Relaxed surfaces of NbTaC2 (R-3m)

Miller indices refer to the conventional cell with roughly a = 3.2 Å, c = 15.5 Å. A slab's termination, or an adsorbate's site, needn't be the most stable one. Unless it was free, the lattice is the bulk crystal's, which may come from another functional.

A (10-14) slab (14 C, 7 Nb and 7 Ta atoms), relaxed in r2SCAN:
28
Lattice="3.162 0 0 0 6.3268 0 0 0 28.3462" pbc="T T F"
C 0 3.185 7.416
C 0 6.316 7.446
Nb 1.581 1.592 7.618
Ta 1.581 4.747 7.614
C 1.581 1.567 9.689
C 1.581 4.766 9.658
Ta 0 0.016 9.774
Nb 0 3.152 9.775
Ta 1.581 1.581 11.913
Nb 1.581 4.751 11.909
C 0 0.021 11.957
C 0 3.146 11.982
Nb 0 0 14.173
C 1.581 1.602 14.163
Ta 0 3.163 14.173
C 1.581 4.725 14.183
Nb 1.581 1.576 16.437
C 0 3.18 16.364
Ta 1.581 4.746 16.433
C 0 6.306 16.389
Nb 0 3.175 18.571
Ta 0 6.311 18.572
C 1.581 1.561 18.688
C 1.581 4.76 18.658
Ta 1.581 1.58 20.732
Nb 1.581 4.735 20.728
C 0 0.011 20.901
C 0 3.141 20.93
